Relaxed structures from a DFT study of these cases:
- an O vacancy with added N near the interface of amorphous HfO2 on amorphous InGa3Zn2O8
- an O vacancy near the interface of amorphous HfO2 on amorphous InGa3Zn2O8

They can include metastable forms and reference structures, such as a clean host or a free molecule. Learned potentials proposed many of the starting structures, and made any amorphous part.

A periodic cell (Ga30Hf40In10NO159Zn20, net moment 1 μB), relaxed in HSE06:
260
Lattice="11 0 0 0 11 0 0 0 25.96" pbc="T T T"
O 6.249 8.436 0.01
Ga 0.833 4.863 0.174
O 0.619 1.355 0.401
Ga 1.788 9.372 0.566
O 4.292 0.003 0.665
O 4.487 5.773 0.724
O 0.505 8.076 0.82
O 10.243 5.849 0.934
O 3.427 8.482 0.917
Zn 4.758 1.906 1.001
In 9.736 2.46 1.107
O 7.693 10.006 1.286
O 1.807 5.532 1.646
Zn 7.276 0.878 1.691
O 7.166 5.868 1.701
Zn 7.069 7.99 1.771
In 9.765 9.847 1.823
O 1.01 10.381 1.941
O 6.228 2.611 2.135
Zn 5.737 4.572 2.146
Ga 4.494 9.789 2.1
Ga 1.384 1.308 2.15
O 3.136 2.042 2.177
Ga 0.493 6.787 2.255
O 9.016 7.829 2.311
O 0.576 3.05 2.389
In 3.453 6.789 2.446
O 9.334 0.883 2.476
O 8.883 3.738 2.547
Ga 8.879 5.62 2.524
Zn 2.598 3.866 2.667
O 5.22 8.095 2.853
O 5.749 0.064 3
O 1.697 7.86 3.144
O 4.21 4.928 3.338
O 10.573 5.809 3.533
O 3.309 10.181 3.455
Zn 7.577 2.835 3.643
Zn 4.023 1.016 3.7
Ga 1.478 9.667 3.722
Ga 0.15 4.09 3.892
O 10.288 9.668 3.971
O 1.151 0.769 4.071
O 8.158 6.103 4.255
In 10.072 0.811 4.52
O 1.889 4.314 4.53
In 9.04 7.99 4.465
Ga 6.735 10.68 4.48
Ga 5.461 7.891 4.705
O 7.099 8.916 4.659
O 3.501 6.931 4.841
O 8.003 1.012 4.924
O 10.247 2.975 5.031
O 6.523 3.667 4.968
Ga 3.448 5.086 5.118
O 3.665 1.96 5.275
Ga 7.225 5.222 5.53
O 1.61 9.323 5.577
O 5.937 6.492 5.757
O 5.897 0.237 6.011
In 1.89 1.237 6.013
Zn 5.061 2.942 6.108
Ga 2.788 8.063 6.084
O 4.583 8.72 6.306
O 9.716 7.936 6.421
O 10.826 0.317 6.572
Zn 0.018 9.324 6.696
Ga 7.464 1.144 6.791
Ga 10.424 3.43 6.811
O 4.039 4.572 6.786
O 10.671 5.218 7.098
Ga 4.762 10.382 7.124
O 8.074 5.142 7.175
O 1.037 2.648 7.299
O 3.048 0.014 7.386
Zn 5.699 7.3 7.445
O 9.072 2.279 7.461
O 6.307 2.396 7.478
Ga 9.226 6.562 7.525
O 2.107 7.443 7.672
O 8.322 10.728 7.763
Zn 1.068 5.841 8.131
Ga 9.89 0.684 8.188
O 7.457 7.59 8.305
O 5.772 10.216 8.628
In 7.755 3.627 8.713
Ga 4.295 4.728 8.685
O 0.444 9.752 8.679
Ga 7.505 9.387 8.839
Zn 1.913 2.626 8.922
O 4.598 6.733 8.923
Ga 2.215 10.341 8.885
O 3.837 2.948 9.124
O 10.236 6.919 9.147
Zn 5.454 1.715 9.156
O 6.066 4.701 9.364
Ga 2.889 7.418 9.416
O 2.443 5.494 9.537
O 3.438 9.196 9.633
O 9.59 3.992 9.72
O 7.266 1.899 9.762
O 1.966 0.778 9.951
O 9.964 0.993 10.023
Ga 10.76 8.616 10.003
In 6.441 6.616 10.191
O 8.987 9.251 10.171
Ga 9.75 5.658 10.428
O 6.531 8.831 10.543
O 1.37 7.776 10.615
Ga 4.931 9.919 10.58
O 4.82 0.74 10.676
O 1.442 3.168 10.711
Ga 8.339 1.298 11.006
Zn 0.506 0.28 11.064
In 3.331 2.013 11.228
O 8.148 5.971 11.214
Ga 2.012 4.905 11.337
In 10.594 3.067 11.622
O 0.099 5.266 11.637
Ga 7.954 9.232 11.716
O 3.628 4.029 11.757
O 5.259 6.586 11.92
O 0.085 9.525 11.88
O 8.676 2.619 12.209
O 7.721 0.036 12.254
O 4.691 9.451 12.355
Zn 8.001 4.5 12.54
Ga 1.163 7.992 12.495
Ga 4.878 4.977 12.594
O 0.029 1.2 12.718
O 2.176 6.28 12.816
O 2.855 0.952 12.951
Zn 5.777 8.05 13.14
O 6.294 4.002 13.18
O 7.734 8.242 13.18
O 1.139 3.598 13.355
O 10.671 7.344 13.443
Zn 10.39 10.434 13.456
Zn 3.507 10.199 13.566
Hf 0.29 5.436 13.848
N 9.431 4.446 13.858
O 2.161 8.595 14.019
Hf 1.48 1.809 14.11
Hf 7.295 0.767 14.229
O 4.319 5.199 14.429
Zn 9.006 7.491 14.478
Hf 3.217 6.892 14.703
O 8.917 10.682 14.711
O 5.631 1.976 14.853
O 4.991 7.889 14.922
O 0.567 10.848 15.067
Hf 5.715 3.981 15.183
O 8.389 2.109 15.346
O 6.144 10.557 15.304
O 1.683 5.653 15.367
O 3.326 10.482 15.488
O 2.911 2.31 15.553
O 0.231 2.279 15.708
O 10.105 5.867 15.655
O 7.298 5.005 15.774
Hf 9.17 4.005 15.94
Hf 9.908 0.829 16.111
O 8.011 7.934 16.07
Hf 1.599 9.43 16.139
Hf 4.505 0.917 16.206
Hf 6.171 8.776 16.446
O 2.749 7.669 16.588
O 0.022 8.079 16.696
Hf 0.692 6.166 17.084
Hf 1.776 2.958 17.168
O 5.346 3.955 17.169
O 10.963 4.094 17.151
O 10.095 10.355 17.483
O 5.919 1.171 17.639
O 5.508 7.138 17.574
Hf 9.141 8.456 17.73
O 8.445 4.234 17.83
O 3.466 1.85 17.924
O 9.501 1.822 17.876
Hf 6.84 5.537 17.892
O 7.475 9.623 17.915
O 4.921 9.676 17.889
O 2.154 10.1 17.861
O 2.184 4.795 18.014
Hf 3.693 8.035 18.448
O 1.011 1.714 18.534
O 8.248 6.819 18.671
Hf 5.244 2.779 18.872
O 10.769 5.746 18.948
Hf 10.07 3.623 18.984
O 1.677 7.487 18.987
Hf 10.084 0.394 19.235
Hf 6.41 10.906 19.222
Hf 2.665 0.458 19.342
O 10.143 8.414 19.535
O 6.157 4.647 19.559
O 3.851 6.393 19.669
O 6.903 2.037 19.826
Hf 1.785 5.594 19.927
O 4.611 0.904 19.997
O 3.258 9.393 20.08
O 8.368 10.777 20.091
O 0.778 10.747 20.168
O 0.761 3.858 20.335
O 8.9 4.513 20.363
O 9.903 2.034 20.452
O 4.158 3.431 20.479
Hf 9.462 6.51 20.47
Hf 0.963 8.743 20.516
O 6.129 9.748 20.926
O 2.352 1.568 21.135
Hf 4.71 5.319 21.248
Hf 7.505 3.313 21.267
O 0.407 6.784 21.279
O 8.042 7.695 21.318
Hf 0.559 2.251 21.555
O 2.642 5.604 21.761
Hf 8.098 9.636 21.8
Hf 4.363 9.058 21.883
O 10.262 9.465 21.928
Hf 4.176 2.013 22.047
O 5.261 7.197 22.015
O 6.603 4.941 22.06
O 2.273 8.444 22.146
O 6.183 2.175 22.515
O 9.123 5.783 22.536
O 4.226 10.972 22.541
O 8.655 2.836 22.885
O 4.204 3.986 22.937
Hf 7.218 6.72 22.977
O 0.47 3.459 23.128
Hf 1.615 6.778 23.094
O 0.423 0.932 23.25
O 7.13 8.761 23.454
O 8.67 10.753 23.48
Hf 10.652 10.147 23.741
Hf 9.659 4.348 23.823
O 3.151 1.714 24.028
O 0.322 8.213 23.974
O 4.245 8.936 24.02
Hf 7.081 2.248 24.409
O 3.078 6.379 24.418
O 0.277 5.797 24.503
O 5.764 5.999 24.475
Hf 3.918 10.866 24.578
O 6.076 0.344 24.694
Hf 1.257 2.183 24.691
Hf 4.12 4.516 24.823
O 8.393 6.747 24.779
O 8.015 3.999 24.995
O 1.918 10.316 24.976
Hf 7.486 9.97 25.131
O 5.407 3.035 25.414
Hf 10.167 7.371 25.4
Hf 4.612 7.479 25.375
O 10.649 3.502 25.516
O 2.305 3.832 25.477
O 9.603 9.445 25.501
Zn 7.201 5.528 25.799
O 8.212 1.363 25.873

A periodic cell (Ga30Hf40In10NO159Zn20, net moment 1 μB), relaxed in HSE06:
260
Lattice="11 0 0 0 11 0 0 0 25.96" pbc="T T T"
O 6.313 8.412 0.009
Ga 0.887 4.856 0.177
O 0.662 1.339 0.372
Ga 1.827 9.357 0.56
O 4.532 5.763 0.732
O 4.32 10.993 0.656
O 0.561 8.048 0.82
O 10.297 5.84 0.931
O 3.468 8.473 0.909
Zn 4.787 1.896 0.996
In 9.767 2.448 1.101
O 7.733 9.977 1.308
Zn 7.312 0.861 1.716
O 1.849 5.51 1.661
O 7.199 5.862 1.721
Zn 7.1 7.977 1.787
In 9.796 9.822 1.844
O 1.034 10.365 1.932
Ga 1.411 1.29 2.134
O 6.245 2.611 2.142
Zn 5.744 4.574 2.127
Ga 4.521 9.781 2.095
O 3.162 2.028 2.172
Ga 0.527 6.766 2.261
O 9.046 7.788 2.347
O 0.599 3.026 2.378
In 3.481 6.775 2.448
O 9.358 0.872 2.477
O 8.91 3.729 2.542
Ga 8.905 5.613 2.554
Zn 2.636 3.846 2.686
O 5.237 8.085 2.858
O 5.784 0.05 2.993
O 1.725 7.854 3.145
O 4.236 4.922 3.358
O 3.336 10.177 3.449
O 10.607 5.785 3.536
Zn 7.592 2.852 3.643
Zn 4.059 1.01 3.697
Ga 1.508 9.662 3.72
Ga 0.172 4.061 3.88
O 10.296 9.65 3.981
O 1.163 0.75 4.06
O 8.208 6.052 4.317
In 10.08 0.791 4.523
O 1.905 4.29 4.535
In 9.057 7.962 4.499
Ga 6.754 10.661 4.487
Ga 5.464 7.879 4.71
O 7.109 8.893 4.671
O 8.014 0.996 4.943
O 3.489 6.919 4.864
O 10.247 2.957 5.016
O 6.573 3.613 5.032
Ga 3.46 5.075 5.138
O 3.678 1.953 5.263
Ga 7.237 5.189 5.581
O 1.619 9.333 5.577
O 5.916 6.443 5.719
O 5.88 0.23 5.992
In 1.905 1.216 5.998
Zn 5.062 2.919 6.132
Ga 2.777 8.056 6.099
O 4.584 8.709 6.318
O 9.753 7.895 6.443
O 10.802 0.333 6.574
Zn 0.014 9.333 6.693
Ga 7.434 1.132 6.795
Ga 10.45 3.397 6.787
O 4.049 4.543 6.806
Ga 4.755 10.38 7.128
O 10.58 5.149 7.218
O 1.072 2.642 7.264
O 7.981 5.145 7.292
O 3.044 0.015 7.388
Zn 5.679 7.254 7.41
O 6.285 2.364 7.528
O 9.092 2.346 7.562
Ga 9.125 6.6 7.594
O 2.067 7.456 7.681
O 8.312 10.746 7.738
Ga 9.873 0.684 8.213
Zn 0.966 5.902 8.19
O 7.42 7.644 8.198
O 5.764 10.357 8.643
Ga 4.241 4.689 8.715
O 0.446 9.777 8.651
In 7.664 3.564 8.773
Ga 7.463 9.409 8.826
Zn 1.904 2.598 8.914
O 4.558 6.708 8.876
Ga 2.211 10.346 8.893
Zn 5.447 1.588 9.22
O 3.826 2.901 9.165
O 10.233 6.848 9.166
Ga 2.864 7.428 9.419
O 6.006 4.669 9.473
O 2.428 5.504 9.528
O 3.455 9.2 9.612
O 7.284 1.783 9.794
O 1.958 0.782 9.96
O 9.946 1.022 10.045
Ga 10.747 8.648 9.967
O 8.967 9.199 10.029
In 6.285 6.614 10.199
O 8.931 4.086 10.498
O 6.425 8.797 10.496
O 1.3 3.208 10.636
Ga 9.602 5.833 10.621
O 1.352 7.825 10.61
Ga 4.886 9.918 10.665
O 4.795 0.744 10.828
Ga 8.271 0.968 11.016
Zn 0.529 0.342 11.137
O 8.148 6.745 11.141
In 3.257 2.029 11.274
Ga 1.938 4.917 11.295
O 0.077 5.348 11.578
Ga 7.992 8.681 11.613
In 10.516 3.137 11.719
O 3.525 4.043 11.773
O 0.012 9.553 11.848
O 5.107 6.623 11.926
O 8.012 10.527 12.14
Zn 7.856 3.871 12.432
O 4.545 9.468 12.42
Ga 1.053 8.039 12.508
O 7.886 1.939 12.568
Ga 4.742 5.027 12.642
O 10.728 1.272 12.661
O 2.1 6.32 12.823
O 2.499 0.959 12.894
Zn 9.815 10.522 13.114
O 6.158 4.032 13.165
Zn 5.671 8.09 13.176
O 1.043 3.607 13.278
O 7.588 8.157 13.324
O 10.532 7.301 13.368
Zn 3.301 10.281 13.543
N 9.376 4.298 13.577
Hf 0.258 5.433 13.809
Hf 7.154 0.873 14.142
O 2.006 8.636 14.059
Hf 1.219 1.815 14.218
O 4.247 5.197 14.484
Zn 8.913 7.404 14.502
Hf 3.13 6.927 14.7
O 8.721 10.715 14.713
O 5.381 1.889 14.894
O 4.908 7.87 14.961
O 0.431 0.046 15.22
O 10.512 2.446 15.249
Hf 5.638 3.909 15.187
O 1.634 5.67 15.318
O 6.043 10.464 15.277
O 8 2.118 15.454
O 3.104 10.618 15.454
O 2.424 2.546 15.616
O 10.107 5.766 15.592
O 7.237 4.971 15.698
Hf 9.14 3.949 15.809
Hf 9.674 0.835 16.072
O 8.012 7.827 16.161
Hf 1.455 9.518 16.158
Hf 4.645 0.568 16.329
Hf 6.181 8.71 16.394
O 2.623 7.688 16.58
O 10.939 8.054 16.698
Hf 0.684 6.166 17.037
O 0.1 3.977 17.117
O 5.326 3.971 17.176
Hf 1.956 3.073 17.411
O 10.07 10.35 17.486
O 5.49 7.172 17.603
O 4.795 9.751 17.589
O 6.06 1.15 17.699
O 8.517 4.28 17.722
Hf 6.868 5.557 17.82
Hf 9.117 8.466 17.786
O 3.57 1.792 17.918
O 9.505 1.831 17.881
O 2.151 10.044 17.9
O 2.273 4.988 18.006
O 7.417 9.609 17.957
Hf 3.646 8.093 18.396
O 1.059 1.638 18.541
O 8.239 6.809 18.713
Hf 5.346 2.777 18.858
Hf 10.09 3.62 18.909
O 10.785 5.752 18.897
O 1.683 7.564 19.049
Hf 10.227 0.431 19.194
Hf 6.589 10.991 19.321
Hf 2.752 0.416 19.358
O 6.2 4.676 19.499
O 10.138 8.402 19.576
O 3.862 6.458 19.685
O 7.017 2.067 19.857
Hf 1.812 5.671 19.931
O 4.723 0.919 20.02
O 3.451 9.435 20.04
O 8.509 10.795 20.124
O 0.871 3.845 20.204
O 0.863 10.733 20.207
O 8.935 4.495 20.304
O 9.983 2.059 20.441
O 4.229 3.431 20.445
Hf 9.474 6.48 20.449
Hf 0.924 8.747 20.573
O 6.248 9.781 20.976
O 2.427 1.576 21.109
Hf 4.753 5.332 21.191
Hf 7.598 3.327 21.31
O 0.419 6.754 21.299
O 8.112 7.694 21.348
Hf 0.638 2.299 21.52
O 2.685 5.588 21.756
Hf 8.2 9.633 21.835
Hf 4.446 9.053 21.861
Hf 4.248 2.01 22.026
O 6.635 4.94 22.031
O 5.333 7.195 22.014
O 10.345 9.452 21.976
O 2.342 8.425 22.101
O 6.246 2.168 22.524
O 9.134 5.712 22.491
O 4.271 10.964 22.532
O 8.709 2.83 22.927
O 4.255 3.978 22.912
Hf 7.266 6.703 22.97
O 0.502 3.483 23.104
Hf 1.68 6.771 23.089
O 0.488 0.944 23.222
O 7.238 8.739 23.491
O 8.752 10.755 23.513
Hf 10.746 10.161 23.785
Hf 9.688 4.37 23.86
O 3.196 1.708 24.02
O 0.399 8.21 23.986
O 4.302 8.925 24.014
Hf 7.124 2.225 24.421
O 3.14 6.371 24.411
O 0.337 5.79 24.496
O 5.821 5.982 24.482
Hf 3.96 10.857 24.563
O 6.114 0.322 24.69
Hf 1.3 2.193 24.668
O 8.492 6.636 24.749
Hf 4.174 4.503 24.795
O 8.059 3.957 25.046
O 1.942 10.295 24.959
Hf 7.545 9.972 25.15
O 5.444 3.019 25.409
Hf 10.23 7.358 25.396
Hf 4.666 7.47 25.375
O 10.701 3.495 25.52
O 2.355 3.835 25.46
O 9.66 9.422 25.524
Zn 7.249 5.508 25.818
O 8.242 1.314 25.888

A periodic cell (Ga30Hf40In10NO159Zn20, charge -1), relaxed in HSE06:
260
Lattice="11 0 0 0 11 0 0 0 25.96" pbc="T T T"
O 6.295 8.399 0.013
Ga 0.865 4.857 0.178
O 0.633 1.34 0.381
Ga 1.815 9.352 0.564
O 4.514 5.765 0.728
O 4.306 10.991 0.658
O 0.558 8.035 0.805
O 10.278 5.844 0.938
O 3.458 8.47 0.911
Zn 4.767 1.897 0.994
In 9.739 2.446 1.102
O 7.711 9.972 1.316
Zn 7.29 0.862 1.714
O 1.836 5.51 1.661
O 7.19 5.866 1.721
Zn 7.089 7.977 1.793
In 9.778 9.827 1.847
O 1.02 10.362 1.933
Ga 1.395 1.296 2.136
O 6.23 2.612 2.143
Zn 5.737 4.572 2.124
Ga 4.513 9.783 2.095
O 3.149 2.027 2.174
Ga 0.515 6.769 2.259
O 9.043 7.794 2.349
O 0.587 3.031 2.387
O 9.348 0.871 2.478
O 8.889 3.727 2.546
In 3.472 6.773 2.452
Ga 8.897 5.61 2.557
Zn 2.627 3.848 2.683
O 5.233 8.087 2.856
O 5.775 0.056 2.997
O 1.715 7.857 3.139
O 4.233 4.914 3.352
O 3.33 10.178 3.447
O 10.601 5.786 3.539
Zn 4.042 1.013 3.707
Zn 7.575 2.852 3.651
Ga 1.5 9.667 3.72
Ga 0.177 4.068 3.893
O 10.294 9.658 3.981
O 1.173 0.759 4.063
O 8.201 6.056 4.316
In 10.094 0.8 4.526
O 1.912 4.289 4.54
In 9.059 7.966 4.501
Ga 6.761 10.675 4.484
Ga 5.475 7.881 4.703
O 7.114 8.905 4.659
O 3.496 6.908 4.848
O 8.03 1.006 4.936
O 10.257 2.963 5.028
O 6.572 3.619 5.046
Ga 3.474 5.064 5.144
O 3.682 1.966 5.274
Ga 7.247 5.191 5.601
O 1.617 9.321 5.567
O 5.934 6.458 5.725
O 5.899 0.259 5.985
In 1.906 1.244 6.024
Ga 2.78 8.049 6.082
Zn 5.077 2.91 6.166
O 4.588 8.714 6.287
O 9.751 7.912 6.442
O 10.832 0.353 6.569
Zn 0.025 9.346 6.697
Ga 7.494 1.137 6.8
Ga 10.452 3.406 6.803
O 4.078 4.55 6.809
Ga 4.764 10.382 7.093
O 10.613 5.171 7.178
O 1.073 2.663 7.304
O 8.011 5.138 7.296
O 3.058 0.017 7.375
Zn 5.681 7.274 7.41
O 6.331 2.359 7.542
O 9.117 2.326 7.568
Ga 9.171 6.584 7.585
O 2.09 7.45 7.663
O 8.37 10.736 7.726
Zn 0.973 5.907 8.213
O 7.427 7.638 8.221
Ga 9.923 0.676 8.251
O 0.472 9.829 8.637
O 5.806 10.334 8.58
Ga 4.256 4.688 8.736
In 7.711 3.546 8.836
Ga 7.51 9.417 8.83
O 4.587 6.71 8.887
Ga 2.244 10.381 8.907
Zn 1.825 2.667 8.997
O 3.817 2.89 9.12
O 10.271 6.872 9.143
Zn 5.568 1.469 9.154
Ga 2.889 7.427 9.398
O 6.034 4.666 9.473
O 2.432 5.492 9.523
O 3.497 9.209 9.572
O 7.386 1.694 9.784
O 2.015 0.815 9.982
Ga 10.796 8.701 9.973
O 9.017 9.243 10.032
O 10.025 1.025 10.088
In 6.388 6.634 10.15
O 9.045 4.094 10.404
O 6.507 8.865 10.51
Ga 9.635 5.827 10.593
O 1.397 7.846 10.558
O 1.242 3.221 10.737
Ga 4.917 9.888 10.656
O 4.898 0.71 10.766
Ga 8.365 0.949 11.065
In 3.426 2.079 11.143
O 8.222 6.801 11.127
Zn 0.587 0.452 11.204
Ga 1.932 4.926 11.336
O 0.098 5.439 11.605
Ga 8.073 8.729 11.647
O 3.582 4.099 11.669
O 0.14 9.614 11.803
In 10.463 3.178 11.934
O 5.246 6.618 11.884
O 8.254 10.543 12.268
O 4.542 9.409 12.384
Ga 1.138 8.089 12.468
O 7.968 1.961 12.582
Ga 4.802 5.045 12.58
Zn 7.815 3.911 12.788
O 2.13 6.403 12.779
O 2.878 1.073 12.864
O 0.021 1.339 12.874
Zn 5.7 8.068 13.168
O 6.026 3.897 13.251
O 7.603 8.174 13.329
Zn 10.114 10.462 13.344
O 1.253 3.774 13.356
O 10.593 7.463 13.387
N 9.493 4.275 13.583
Zn 3.404 10.291 13.555
Hf 0.151 5.538 13.773
O 2.112 8.686 14.033
Hf 1.712 2.047 14.119
Hf 7.35 0.86 14.192
O 4.169 5.278 14.348
Zn 8.953 7.534 14.522
Hf 3.099 6.944 14.662
O 4.896 7.876 14.939
O 8.735 10.676 14.893
O 5.669 1.868 15.004
O 0.213 10.508 15.029
Hf 5.226 3.818 15.242
O 6.029 10.44 15.217
O 8.505 2.149 15.346
O 1.554 5.742 15.289
O 2.985 10.864 15.387
O 3.116 2.873 15.473
O 9.976 5.928 15.568
Hf 8.903 4.162 15.706
O 7.012 4.895 15.684
O 0.654 1.895 15.832
Hf 9.929 0.797 16.097
Hf 1.478 9.449 16.103
O 7.975 7.845 16.171
Hf 4.663 0.553 16.303
Hf 6.15 8.713 16.361
O 2.636 7.692 16.57
O 10.917 8.066 16.763
O 10.914 4.02 16.94
Hf 0.565 6.137 16.994
Hf 1.851 2.965 17.164
O 5.231 4.002 17.243
O 4.717 9.752 17.486
O 5.445 7.184 17.604
O 9.99 10.367 17.553
O 6.006 1.156 17.723
O 8.418 4.287 17.7
Hf 6.764 5.538 17.84
Hf 9.058 8.478 17.797
O 3.481 1.771 17.861
O 9.54 1.819 17.885
O 2.086 10.103 17.863
O 2.097 4.836 17.965
O 7.333 9.598 18
Hf 3.618 8.081 18.382
O 1.041 1.766 18.643
O 8.175 6.804 18.71
Hf 10.05 3.63 18.837
Hf 5.25 2.767 18.873
O 10.726 5.742 18.871
O 1.658 7.55 19.043
Hf 10.155 0.454 19.249
Hf 2.665 0.457 19.325
Hf 6.539 10.998 19.342
O 6.128 4.667 19.531
O 3.812 6.389 19.619
O 10.083 8.381 19.586
O 6.947 2.067 19.868
Hf 1.765 5.636 19.881
O 4.644 0.923 20.01
O 3.439 9.421 20.009
O 8.863 4.482 20.24
O 0.813 10.72 20.186
O 8.447 10.801 20.155
O 0.729 3.917 20.301
Hf 9.424 6.456 20.424
O 9.89 2.081 20.468
O 4.146 3.423 20.455
Hf 0.876 8.727 20.544
O 6.203 9.786 21
O 2.357 1.579 21.145
Hf 4.706 5.32 21.176
Hf 7.581 3.319 21.302
O 0.375 6.752 21.283
O 8.071 7.678 21.348
Hf 0.573 2.337 21.517
O 2.643 5.593 21.723
Hf 4.394 9.053 21.843
Hf 8.156 9.614 21.847
Hf 4.187 2.005 22.029
O 6.589 4.92 22.035
O 5.288 7.191 21.987
O 10.297 9.458 21.97
O 2.3 8.426 22.085
O 9.087 5.666 22.45
O 6.197 2.164 22.526
O 4.218 10.959 22.529
O 4.204 3.978 22.913
O 8.66 2.833 22.952
Hf 7.232 6.676 22.951
O 0.451 3.482 23.137
Hf 1.644 6.763 23.06
O 0.436 0.944 23.24
O 7.229 8.707 23.513
O 8.709 10.748 23.519
Hf 10.703 10.159 23.775
Hf 9.636 4.387 23.885
O 3.16 1.704 24.033
O 0.36 8.206 23.971
O 4.278 8.922 24.008
Hf 7.09 2.216 24.412
O 3.113 6.371 24.395
O 0.316 5.791 24.496
O 5.798 5.98 24.477
Hf 3.929 10.853 24.56
O 6.082 0.31 24.682
Hf 1.26 2.192 24.667
O 8.504 6.554 24.716
Hf 4.138 4.501 24.791
O 1.923 10.287 24.964
O 8.023 3.932 25.081
Hf 7.514 9.969 25.157
O 5.409 3.015 25.407
Hf 10.21 7.357 25.391
Hf 4.642 7.469 25.364
O 10.67 3.501 25.536
O 2.327 3.833 25.465
O 9.628 9.408 25.526
Zn 7.215 5.502 25.817
O 8.208 1.294 25.888
